Relaxed point defects in CeHf3O8 (P1)

Each is one defect in a periodic cell, named by the atoms that it adds and removes. Nearby atoms may have rearranged, and its site needn't be the most stable one. Unless it was free, the lattice is the bulk crystal's, which may come from another functional.

V in place of one Hf atom (Ce8Hf23O64V, charge -1, atomic moments summing to 1.9 μB), loosely relaxed in r2SCAN:
96
Lattice="0.0699 0.2629 -10.6179 0.3277 -10.2151 -5.3058 -10.2731 0.1234 -5.3063" pbc="T T T"
Hf -9.819 -7.229 -18.795
Hf -7.405 -9.775 -18.507
O -8.834 -8.56 -17.515
O -8.675 -6.065 -17.264
O -6.51 -8.912 -16.788
V -7.495 -7.376 -16.182
Ce -4.777 -9.952 -15.967
Ce -4.961 -4.842 -15.961
Ce -9.893 -9.92 -15.933
Ce -10.036 -4.826 -15.947
O -5.911 -6.724 -15.164
O -3.268 -8.578 -14.77
O -8.399 -8.539 -14.766
O -8.565 -3.383 -14.768
O -3.399 -6.061 -14.582
O -8.673 -0.863 -14.58
O -8.603 -6.002 -14.501
O -5.743 -9.164 -14.004
O -0.6 -9.147 -14.008
O -5.913 -3.969 -14.011
Hf -4.756 -7.357 -13.535
Hf -9.863 -7.341 -13.509
Hf -10.03 -2.183 -13.52
Hf -4.868 -2.183 -13.533
Hf -7.434 -9.91 -13.212
Hf -2.289 -9.916 -13.216
Hf -7.594 -4.742 -13.212
Hf -2.443 -4.737 -13.211
O -6.299 -6.444 -12.471
O -1.119 -6.439 -12.47
O -6.433 -1.235 -12.471
O -8.84 -8.65 -12.204
O -3.707 -8.644 -12.214
O -8.997 -3.483 -12.211
O -3.843 -3.474 -12.209
O -8.765 -6.144 -11.956
O -3.617 -6.134 -12.007
O -8.919 -0.978 -12.002
O -3.765 -0.972 -12.012
O -6.554 -9.118 -11.457
O -1.413 -9.122 -11.468
O -1.547 -3.955 -11.465
O -6.693 -3.937 -11.461
Hf -7.533 -7.426 -10.859
Hf -2.389 -7.424 -10.878
Hf -7.693 -2.257 -10.866
Hf -2.526 -2.257 -10.876
Ce -9.943 -10.085 -10.625
Ce -4.798 -10.08 -10.629
Ce -4.942 -4.908 -10.636
O -5.871 -6.836 -9.858
O -6.03 -1.659 -9.859
O -0.864 -1.654 -9.871
O -0.741 -6.851 -9.846
O -3.295 -8.705 -9.459
O -8.622 -3.518 -9.464
O -3.453 -3.528 -9.458
O -8.451 -8.696 -9.442
O -3.405 -6.177 -9.269
O -8.696 -0.996 -9.269
O -3.552 -1.012 -9.275
O -8.557 -6.179 -9.239
O -5.788 -9.266 -8.696
O -0.621 -9.28 -8.69
O -5.944 -4.088 -8.72
O -0.787 -4.095 -8.706
Hf -4.751 -7.474 -8.198
Hf -10.056 -2.319 -8.218
Hf -4.906 -2.307 -8.209
Hf -2.306 -10.054 -7.906
Hf -7.583 -4.909 -7.866
Hf -2.46 -4.869 -7.901
O -1.162 -6.567 -7.159
O -6.251 -6.481 -7.194
O -6.482 -1.386 -7.176
O -1.341 -1.416 -7.196
O -3.71 -8.783 -6.905
O -9.028 -3.635 -6.902
O -3.873 -3.612 -6.908
O -3.628 -6.281 -6.688
O -8.968 -1.109 -6.7
O -3.809 -1.097 -6.694
O -1.579 -4.081 -6.15
O -6.713 -4.027 -6.167
O -1.427 -9.259 -6.15
Hf -2.407 -7.56 -5.554
Hf -7.727 -2.372 -5.566
Hf -2.568 -2.389 -5.561
Ce 0.173 -5.042 -5.311
O -0.898 -1.797 -4.559
O -0.759 -6.967 -4.53
O -6.069 -1.776 -4.54
O -3.49 -3.665 -4.139
O -3.583 -1.14 -3.969
O -0.826 -4.234 -3.391
O -1.366 -1.538 -1.877

V in place of one Hf atom (Ce8Hf23O64V, atomic moments summing to 1 μB), loosely relaxed in r2SCAN:
96
Lattice="0.0699 0.2629 -10.6179 0.3277 -10.2151 -5.3058 -10.2731 0.1234 -5.3063" pbc="T T T"
Hf -9.818 -7.248 -18.859
O -8.698 -8.57 -17.646
O -8.776 -6.035 -17.322
O -6.563 -9.121 -16.686
Hf -7.518 -7.322 -16.23
Ce -4.922 -4.783 -15.93
O -5.841 -6.755 -15.203
O -8.477 -8.564 -14.84
O -3.276 -8.571 -14.756
O -8.554 -3.368 -14.723
O -8.509 -6.045 -14.602
O -3.398 -6.046 -14.576
O -8.609 -0.792 -14.522
O -5.76 -9.153 -13.989
O -0.637 -9.127 -13.999
O -5.893 -3.992 -13.989
Hf -9.889 -7.355 -13.543
Hf -4.743 -7.353 -13.523
Hf -4.82 -2.209 -13.52
Hf -9.956 -2.125 -13.508
Hf -7.438 -9.932 -13.214
Hf -2.285 -9.906 -13.2
Hf -2.405 -4.786 -13.197
Hf -7.593 -4.741 -13.202
V -7.536 0.296 -12.983
O -1.188 -6.464 -12.486
O -6.318 -6.441 -12.51
O -6.424 -1.279 -12.454
O -8.815 -8.651 -12.313
O -3.713 -8.662 -12.203
O -8.988 -3.465 -12.176
O -3.822 -3.5 -12.193
O -3.651 -6.157 -11.991
O -8.812 -6.131 -12.024
O -8.873 -0.981 -11.972
O -3.759 -0.993 -11.999
O -6.577 -9.143 -11.429
O -1.412 -9.113 -11.445
O -6.702 -3.965 -11.441
O -1.544 -3.964 -11.44
Hf -7.563 -7.41 -10.909
Hf -2.405 -7.424 -10.872
Hf -2.506 -2.26 -10.858
Hf -7.68 -2.266 -10.83
Ce -10.228 0.255 -10.685
Ce -9.928 -10.07 -10.611
Ce -4.947 -4.918 -10.623
Ce 0.215 -4.897 -10.616
Ce -5.058 0.235 -10.608
O -5.872 -6.893 -9.862
O -0.747 -6.809 -9.861
O -0.829 -1.677 -9.855
O -6.001 -1.692 -9.83
O -8.726 -8.522 -9.69
O -3.422 -8.715 -9.452
O -8.593 -3.512 -9.411
O -3.442 -3.536 -9.438
O -3.408 -6.183 -9.259
O -8.541 -6.123 -9.276
O -8.696 -1.003 -9.263
O -3.522 -1.017 -9.263
O -0.676 -9.262 -8.727
O -5.928 -4.129 -8.67
O -0.758 -4.093 -8.672
O -6.07 -9.359 -8.611
Hf -4.756 -7.448 -8.194
Hf -10.057 -2.302 -8.186
Hf -4.884 -2.33 -8.19
Hf -2.319 -10.05 -7.893
Hf -7.634 -4.864 -7.882
Hf -2.438 -4.873 -7.897
O -6.352 -6.596 -7.176
O -1.205 -6.591 -7.183
O -1.295 -1.38 -7.154
O -6.455 -1.396 -7.143
O -3.788 -8.803 -6.917
O -9.031 -3.602 -6.861
O -3.861 -3.614 -6.884
O -3.681 -6.283 -6.704
O -8.946 -1.105 -6.684
O -3.796 -1.106 -6.687
O -1.457 -9.238 -6.154
O -6.747 -4.081 -6.12
O -1.589 -4.095 -6.128
Hf -2.42 -7.544 -5.561
Hf -7.719 -2.357 -5.513
Hf -2.549 -2.381 -5.549
Ce -5.162 0.097 -5.355
Ce 0.18 -5.021 -5.305
O -0.811 -6.891 -4.524
O -6.01 -1.833 -4.545
O -0.878 -1.798 -4.55
O -3.486 -3.653 -4.13
O -3.568 -1.137 -3.968
O -0.811 -4.221 -3.361
O -1.364 -1.531 -1.862

V in place of one Hf atom (Ce8Hf23O64V, charge +1), loosely relaxed in r2SCAN:
96
Lattice="0.0699 0.2629 -10.6179 0.3277 -10.2151 -5.3058 -10.2731 0.1234 -5.3063" pbc="T T T"
Hf -9.864 -7.275 -18.809
Hf -7.417 -9.804 -18.574
O -8.856 -8.643 -17.611
O -8.533 -6.218 -17.087
O -6.522 -8.773 -16.857
V -7.485 -7.453 -16.168
Ce -10.042 -4.843 -15.893
O -6.194 -6.733 -15.231
O -8.405 -8.359 -15.001
O -3.293 -8.595 -14.793
O -8.57 -3.381 -14.746
O -3.522 -6.088 -14.563
O -8.689 -0.871 -14.588
O -8.747 -5.932 -14.348
O -5.791 -9.124 -14.086
O -0.639 -9.134 -14.088
O -5.929 -3.968 -14.039
Hf -4.756 -7.403 -13.474
Hf -10.027 -2.196 -13.506
Hf -4.872 -2.2 -13.513
Hf -9.935 -7.332 -13.448
Hf -2.282 -9.928 -13.233
Hf -2.433 -4.766 -13.206
Hf -7.593 -4.746 -13.173
O -6.29 -6.421 -12.522
O -1.071 -6.42 -12.44
O -6.395 -1.159 -12.436
O -8.759 -8.701 -12.333
O -3.711 -8.668 -12.233
O -8.998 -3.498 -12.183
O -3.827 -3.497 -12.219
O -3.604 -6.166 -11.994
O -8.889 -1.001 -12.01
O -3.736 -0.984 -12.003
O -8.765 -6.179 -11.855
O -6.466 -9.092 -11.489
O -1.389 -9.082 -11.522
O -1.539 -3.971 -11.461
O -6.651 -3.877 -11.476
Hf -7.519 -7.467 -10.862
Hf -2.381 -7.425 -10.859
Hf -2.507 -2.278 -10.873
Hf -7.693 -2.249 -10.845
Ce -5.072 0.226 -10.677
Ce -4.936 -4.911 -10.637
O -5.893 -6.803 -9.87
O -0.788 -6.825 -9.803
O -6.057 -1.585 -9.811
O -0.877 -1.643 -9.848
O -8.48 -8.716 -9.528
O -3.276 -8.722 -9.462
O -3.464 -3.525 -9.453
O -8.624 -3.485 -9.448
O -3.418 -6.179 -9.256
O -3.556 -1.012 -9.288
O -8.71 -0.924 -9.275
O -8.607 -6.188 -9.123
O -0.601 -9.284 -8.761
O -5.812 -9.236 -8.725
O -0.809 -4.064 -8.712
O -5.973 -4.029 -8.748
Hf -4.745 -7.472 -8.21
Hf -10.038 -2.334 -8.204
Hf -4.875 -2.314 -8.218
Hf -2.28 -10.053 -7.922
Hf -7.533 -4.92 -7.864
Hf -2.452 -4.875 -7.889
Hf -7.648 0.175 -7.847
O -6.166 -6.395 -7.24
O -1.297 -1.36 -7.159
O -1.163 -6.532 -7.134
O -6.434 -1.371 -7.133
O -3.723 -8.807 -6.908
O -9.021 -3.709 -6.886
O -3.877 -3.628 -6.902
O -3.617 -6.288 -6.662
O -8.934 -1.176 -6.687
O -3.779 -1.116 -6.695
O -1.365 -9.168 -6.235
O -1.56 -4.059 -6.159
O -6.679 -4.012 -6.168
Hf -2.426 -7.565 -5.544
Hf -7.732 -2.415 -5.517
Hf -2.562 -2.408 -5.544
Ce -5.003 -5.059 -5.361
Ce 0.001 0.106 -5.395
Ce 0.173 -5.039 -5.277
Ce -5.098 0.103 -5.301
O -0.837 -6.913 -4.481
O -6.093 -1.762 -4.493
O -0.904 -1.789 -4.535
O -3.501 -3.686 -4.153
O -3.583 -1.161 -3.952
O -0.848 -4.202 -3.382
O -1.327 -1.501 -1.847
Ce -0.013 -0.026 -0.07

V in place of one Hf atom (Ce8Hf23O64V, charge +2, atomic moments summing to 0.8 μB), loosely relaxed in r2SCAN:
96
Lattice="0.0699 0.2629 -10.6179 0.3277 -10.2151 -5.3058 -10.2731 0.1234 -5.3063" pbc="T T T"
Hf -9.908 -7.149 -18.824
V -7.622 -9.516 -18.674
O -8.838 -8.496 -17.577
O -8.763 -6.003 -17.323
O -6.637 -9.068 -16.883
Hf -7.499 -7.297 -16.214
Ce -4.799 -9.901 -15.964
Ce -10.048 -4.736 -15.919
O -5.82 -6.765 -15.211
O -3.292 -8.554 -14.777
O -8.444 -8.548 -14.77
O -8.532 -3.266 -14.723
O -8.508 -6 -14.603
O -3.372 -6.038 -14.581
O -8.587 -0.663 -14.464
O -5.774 -9.161 -14.025
O -0.609 -9.101 -14.033
O -5.861 -4.017 -13.97
Hf -4.722 -2.241 -13.576
Hf -4.719 -7.355 -13.53
Hf -9.89 -7.319 -13.542
Hf -9.98 -2.111 -13.49
Hf -7.458 -9.896 -13.209
Hf -2.28 -9.888 -13.227
Hf -2.408 -4.754 -13.189
Hf -7.59 -4.718 -13.2
O -6.331 -6.49 -12.496
O -1.185 -6.424 -12.477
O -6.273 -1.583 -12.252
O -3.705 -8.662 -12.219
O -8.859 -8.618 -12.192
O -3.799 -3.478 -12.176
O -8.996 -3.414 -12.178
O -8.793 -0.887 -12.051
O -8.806 -6.109 -12.043
O -3.648 -6.148 -11.993
O -3.769 -0.95 -12.032
O -1.394 -9.088 -11.464
O -1.511 -3.906 -11.454
O -6.578 -9.129 -11.432
O -6.793 -4.079 -11.363
Hf -7.507 -7.358 -10.936
Hf -2.409 -7.418 -10.856
Hf -2.506 -2.214 -10.864
Hf -7.739 -2.276 -10.818
Ce -4.945 -4.893 -10.62
Ce -10.232 0.253 -10.649
O -0.749 -6.776 -9.857
O -6.026 -1.672 -9.873
O -0.801 -1.618 -9.859
O -5.867 -6.887 -9.845
O -3.444 -8.707 -9.462
O -8.443 -8.658 -9.373
O -8.613 -3.533 -9.395
O -3.427 -3.504 -9.443
O -8.561 -6.176 -9.3
O -3.405 -6.164 -9.26
O -8.698 -1.002 -9.258
O -3.534 -0.984 -9.303
O -0.667 -9.237 -8.728
O -5.911 -4.111 -8.681
O -0.745 -4.049 -8.677
O -6.117 -9.417 -8.628
Hf -4.741 -7.408 -8.187
Hf -10.059 -2.314 -8.179
Hf -4.843 -2.321 -8.215
Hf -2.327 -10.033 -7.915
Hf -7.622 -4.871 -7.909
Hf -2.421 -4.857 -7.905
O -6.352 -6.577 -7.176
O -1.204 -6.565 -7.184
O -6.434 -1.393 -7.164
O -1.277 -1.352 -7.151
O -3.791 -8.779 -6.928
O -9.003 -3.592 -6.868
O -3.848 -3.596 -6.889
O -3.677 -6.261 -6.707
O -8.942 -1.081 -6.661
O -3.778 -1.095 -6.72
O -1.47 -9.23 -6.166
O -6.717 -4.069 -6.15
O -1.569 -4.074 -6.147
Hf -2.433 -7.529 -5.566
Hf -7.67 -2.382 -5.583
Hf -2.53 -2.368 -5.572
Ce 0.291 -10.172 -5.355
Ce -5.143 0.096 -5.396
Ce -4.977 -5.047 -5.32
Ce 0.18 -5.018 -5.321
O -0.78 -6.938 -4.556
O -0.859 -1.802 -4.554
O -6.044 -1.809 -4.474
O -3.444 -3.664 -4.138
O -3.537 -1.122 -4.016
O -0.802 -4.235 -3.368
O -1.354 -1.487 -1.858

In in place of one Hf atom (Ce8Hf23InO64, charge -1), loosely relaxed in r2SCAN:
96
Lattice="0.0699 0.2629 -10.6179 0.3277 -10.2151 -5.3058 -10.2731 0.1234 -5.3063" pbc="T T T"
In -9.894 -7.26 -18.808
Hf -7.409 -9.768 -18.527
O -8.784 -8.516 -17.478
O -8.696 -5.956 -17.274
O -6.508 -8.997 -16.762
Hf -7.507 -7.286 -16.182
Ce -9.908 -9.931 -15.948
Ce -4.762 -9.944 -15.94
O -5.835 -6.709 -15.169
O -3.268 -8.563 -14.751
O -8.561 -3.407 -14.758
O -8.407 -8.569 -14.742
O -8.515 -6.054 -14.575
O -3.384 -6.042 -14.572
O -8.653 -0.891 -14.584
O -0.62 -9.285 -14.052
O -5.748 -9.154 -14.002
O -5.9 -3.976 -13.994
Hf -9.877 -7.348 -13.511
Hf -4.732 -7.343 -13.511
Hf -10.026 -2.18 -13.522
Hf -4.868 -2.174 -13.52
Hf -7.44 -9.905 -13.204
Hf -2.301 -9.926 -13.208
Hf -7.596 -4.742 -13.21
Hf -2.424 -4.745 -13.199
O -6.326 -6.454 -12.49
O -6.452 -1.288 -12.482
O -1.219 -6.388 -12.429
O -8.84 -8.638 -12.193
O -3.698 -8.636 -12.196
O -8.993 -3.466 -12.202
O -3.843 -3.464 -12.201
O -8.799 -6.137 -12.015
O -3.67 -6.13 -12.004
O -8.932 -0.959 -12.016
O -3.774 -0.956 -12.012
O -6.544 -9.129 -11.462
O -1.4 -9.113 -11.478
O -1.557 -3.933 -11.452
O -6.714 -3.958 -11.448
Hf -7.541 -7.411 -10.861
Hf -2.381 -7.401 -10.887
Hf -7.689 -2.244 -10.881
Hf -2.531 -2.243 -10.873
Ce -4.798 -10.069 -10.622
Ce -10.08 -4.916 -10.603
Ce -4.949 -4.908 -10.623
Ce 0.205 -4.912 -10.646
O -5.816 -6.885 -9.888
O -0.696 -6.861 -9.869
O -6.015 -1.677 -9.864
O -0.843 -1.703 -9.882
O -8.399 -8.739 -9.452
O -3.281 -8.705 -9.44
O -8.607 -3.504 -9.438
O -3.446 -3.527 -9.446
O -3.378 -6.177 -9.277
O -8.444 -6.143 -9.342
O -8.693 -0.992 -9.285
O -3.55 -1.011 -9.279
O -5.761 -9.299 -8.676
O -0.616 -9.289 -8.693
O -5.926 -4.116 -8.688
O -0.767 -4.117 -8.686
Hf -4.747 -7.482 -8.21
Hf -10.056 -2.297 -8.208
Hf -4.908 -2.315 -8.206
Hf -2.314 -10.035 -7.902
Hf -7.628 -4.88 -7.902
Hf -2.454 -4.876 -7.897
O -6.323 -6.588 -7.184
O -1.203 -6.589 -7.206
O -6.49 -1.415 -7.183
O -1.349 -1.436 -7.18
O -3.727 -8.773 -6.891
O -9.024 -3.589 -6.891
O -3.867 -3.603 -6.895
O -3.661 -6.266 -6.694
O -8.962 -1.089 -6.705
O -3.817 -1.098 -6.694
O -1.433 -9.241 -6.156
O -6.72 -4.068 -6.151
O -1.581 -4.094 -6.135
Hf -2.419 -7.545 -5.559
Hf -7.722 -2.377 -5.566
Hf -2.559 -2.382 -5.566
Ce 0.327 -10.204 -5.313
Ce -4.977 -5.035 -5.32
O -0.784 -6.916 -4.577
O -6.049 -1.798 -4.553
O -0.891 -1.787 -4.559
O -3.488 -3.655 -4.141
O -3.572 -1.136 -3.968
O -0.814 -4.216 -3.369
O -1.371 -1.529 -1.871

In in place of one Hf atom (Ce8Hf23InO64, charge +1), loosely relaxed in r2SCAN:
96
Lattice="0.0699 0.2629 -10.6179 0.3277 -10.2151 -5.3058 -10.2731 0.1234 -5.3063" pbc="T T T"
In -9.635 -7.394 -18.825
Hf -7.349 -9.845 -18.499
O -8.707 -8.603 -17.446
O -8.787 -5.995 -17.27
O -6.44 -8.968 -16.756
Hf -7.515 -7.295 -16.157
Ce -4.96 -4.774 -15.933
Ce -10.02 -4.695 -15.869
O -5.881 -6.697 -15.129
O -8.431 -8.565 -14.735
O -3.252 -8.55 -14.715
O -8.534 -3.4 -14.715
O -8.532 -6.045 -14.556
O -3.487 -6 -14.61
O -8.662 -0.902 -14.571
O -0.579 -9.279 -14.094
O -5.741 -9.142 -14.002
O -5.888 -3.966 -13.982
Hf -4.707 -7.35 -13.503
Hf -9.883 -7.346 -13.517
O -1.226 -6.48 -13.465
Hf -10.019 -2.168 -13.485
Hf -4.867 -2.164 -13.501
Hf -2.489 -4.644 -13.325
Hf -7.442 -9.893 -13.217
Hf -2.283 -9.887 -13.207
Hf -7.565 -4.742 -13.189
O -6.24 -6.418 -12.439
O -6.434 -1.281 -12.442
O -8.86 -8.63 -12.207
O -8.976 -3.474 -12.178
O -3.858 -3.475 -12.188
O -3.728 -8.659 -12.141
O -3.431 -6.154 -12.001
O -8.778 -6.134 -12.012
O -8.914 -0.994 -11.989
O -3.747 -0.983 -11.99
O -1.332 -8.962 -11.561
O -6.55 -9.118 -11.488
O -1.541 -4.033 -11.524
O -6.689 -3.965 -11.426
Hf -7.525 -7.418 -10.885
Hf -7.667 -2.252 -10.85
Hf -2.513 -2.302 -10.865
Ce 0.358 -10.068 -10.65
Hf -2.484 -7.507 -10.708
Ce -10.05 -4.851 -10.632
Ce -4.925 -4.946 -10.632
Ce -5.081 0.236 -10.607
O -5.83 -6.891 -9.867
O -0.751 -6.779 -9.938
O -0.814 -1.791 -9.889
O -6.012 -1.677 -9.825
O -8.347 -8.764 -9.476
O -3.326 -8.747 -9.396
O -8.506 -6.163 -9.351
O -3.422 -3.563 -9.434
O -8.604 -3.514 -9.426
O -8.691 -0.996 -9.283
O -3.514 -1.025 -9.272
O -3.423 -6.206 -9.211
O -5.757 -9.325 -8.678
O -0.677 -9.222 -8.734
O -5.928 -4.135 -8.685
O -0.762 -4.13 -8.634
Hf -4.826 -7.501 -8.171
Hf -10.048 -2.284 -8.21
Hf -4.895 -2.32 -8.196
Hf -2.305 -10.07 -7.869
Hf -7.644 -4.88 -7.899
Hf -2.484 -4.861 -7.875
O -6.386 -6.587 -7.171
O -6.459 -1.413 -7.141
O -1.316 -1.368 -7.149
O -1.171 -6.606 -7.047
O -3.736 -8.788 -6.869
O -9.038 -3.582 -6.883
O -3.869 -3.601 -6.877
O -3.709 -6.269 -6.7
O -8.937 -1.08 -6.709
O -3.788 -1.086 -6.698
O -1.419 -9.199 -6.155
O -6.765 -4.082 -6.147
O -1.569 -4.055 -6.136
Hf -2.528 -7.572 -5.609
Hf -7.72 -2.367 -5.562
Hf -2.558 -2.355 -5.56
Ce -5.166 0.097 -5.34
O -6.072 -1.804 -4.516
O -0.916 -1.724 -4.532
O -1.013 -6.774 -4.329
O -3.493 -3.635 -4.134
O -3.584 -1.14 -3.961
O -0.833 -4.138 -3.433
O -1.342 -1.502 -1.842
Ce -0.012 -0.038 -0.027

In in place of one Hf atom (Ce8Hf23InO64, atomic moments summing to 0.9 μB), loosely relaxed in r2SCAN:
96
Lattice="0.0699 0.2629 -10.6179 0.3277 -10.2151 -5.3058 -10.2731 0.1234 -5.3063" pbc="T T T"
Hf -9.829 -7.209 -18.822
In -7.419 -9.765 -18.56
O -8.878 -8.449 -17.442
O -8.74 -5.972 -17.318
O -6.503 -8.996 -16.734
Hf -7.511 -7.289 -16.192
Ce -9.895 -9.944 -15.955
Ce -4.744 -9.881 -15.921
O -5.822 -6.733 -15.175
O -8.4 -8.575 -14.736
O -3.259 -8.554 -14.747
O -8.56 -3.397 -14.75
O -8.512 -6.053 -14.585
O -3.364 -6.041 -14.582
O -8.694 -0.889 -14.637
O -5.735 -9.152 -13.977
O -0.608 -9.134 -13.992
O -5.871 -4.007 -13.984
Hf -4.753 -2.226 -13.575
Hf -9.872 -7.353 -13.517
Hf -4.719 -7.338 -13.506
Hf -10.018 -2.18 -13.527
Hf -7.453 -9.907 -13.22
Hf -2.285 -9.905 -13.202
Hf -7.577 -4.756 -13.203
Hf -2.407 -4.765 -13.2
O -6.308 -6.464 -12.498
O -1.156 -6.439 -12.47
O -6.368 -1.51 -12.386
O -8.842 -8.647 -12.217
O -3.694 -8.637 -12.192
O -9.006 -3.495 -12.198
O -3.815 -3.485 -12.207
O -8.792 -6.148 -12.012
O -3.63 -6.137 -12.002
O -8.917 -1.016 -12.02
O -3.794 -0.956 -12.035
O -6.579 -9.151 -11.44
O -1.419 -9.14 -11.439
O -6.759 -4.041 -11.396
O -1.544 -3.944 -11.448
Hf -7.551 -7.419 -10.876
Hf -2.381 -7.418 -10.871
Hf -2.536 -2.237 -10.885
Hf -7.747 -2.298 -10.843
Ce -4.794 -10.06 -10.613
Ce -4.953 -4.918 -10.629
Ce 0.213 -4.9 -10.626
O -5.868 -6.855 -9.867
O -0.715 -6.84 -9.856
O -6.05 -1.653 -9.906
O -0.878 -1.664 -9.862
O -8.549 -8.627 -9.507
O -3.46 -3.507 -9.453
O -3.278 -8.691 -9.434
O -8.625 -3.529 -9.419
O -8.546 -6.151 -9.275
O -3.4 -6.169 -9.278
O -8.705 -1.011 -9.282
O -3.553 -0.99 -9.29
O -5.698 -9.283 -8.708
O -0.618 -9.285 -8.693
O -5.928 -4.102 -8.688
O -0.78 -4.106 -8.698
Hf -4.762 -7.474 -8.206
Hf -10.068 -2.301 -8.201
Hf -4.876 -2.312 -8.215
Hf -2.318 -10.025 -7.908
Hf -7.623 -4.855 -7.89
Hf -2.461 -4.874 -7.904
O -6.34 -6.578 -7.172
O -1.191 -6.575 -7.175
O -6.483 -1.456 -7.196
O -1.337 -1.406 -7.186
O -3.716 -8.753 -6.881
O -9.03 -3.586 -6.874
O -3.866 -3.596 -6.904
O -3.66 -6.255 -6.696
O -8.97 -1.085 -6.714
O -3.816 -1.094 -6.709
O -1.439 -9.241 -6.152
O -1.581 -4.082 -6.153
O -6.742 -4.092 -6.124
Hf -2.418 -7.533 -5.566
Hf -7.736 -2.369 -5.563
Hf -2.544 -2.363 -5.592
Ce 0.317 -10.198 -5.321
Ce -4.991 -5.059 -5.328
Ce 0.169 -5.044 -5.322
O -0.878 -1.805 -4.568
O -0.769 -6.943 -4.538
O -6.084 -1.792 -4.477
O -3.471 -3.655 -4.154
O -3.538 -1.134 -4.002
O -0.814 -4.232 -3.376
O -1.389 -1.537 -1.873
